Relaxed surfaces of CsBaCrMnN4 (Pbcm)

Miller indices refer to the conventional cell with roughly a = 12.3 Å, b = 8.0 Å, c = 5.7 Å. A slab's termination, or an adsorbate's site, needn't be the most stable one. Unless it was free, the lattice is the bulk crystal's, which may come from another functional.

A (100) slab (4 Ba, 4 Cr, 4 Cs, 4 Mn and 16 N atoms), relaxed in r2SCAN:
32
Lattice="5.8151 0 0 0 7.9081 0 0 0 26.4139" pbc="T T F"
Cs 4.361 4.383 8.185
Cs 1.454 7.479 8.184
N 1.454 4.53 9.269
N 4.361 7.332 9.268
N 0 1.977 9.56
N 2.907 1.977 9.56
Cr 4.361 1.05 9.943
Cr 1.454 2.904 9.943
Mn 1.454 5.056 11
Mn 4.361 6.806 10.999
N 0 5.931 11.48
N 2.908 5.931 11.48
N 4.361 0.629 11.681
N 1.454 3.325 11.68
Ba 1.454 0.445 12.1
Ba 4.361 3.509 12.1
Ba 1.454 4.399 14.314
Ba 4.361 7.463 14.314
N 4.361 4.583 14.733
N 1.454 7.279 14.733
N 0 1.977 14.933
N 2.907 1.977 14.933
Mn 1.454 1.102 15.414
Mn 4.361 2.852 15.414
Cr 4.361 5.004 16.471
Cr 1.454 6.859 16.471
N 0 5.931 16.854
N 2.908 5.931 16.854
N 1.454 0.576 17.145
N 4.361 3.378 17.145
Cs 4.361 0.43 18.229
Cs 1.454 3.525 18.229
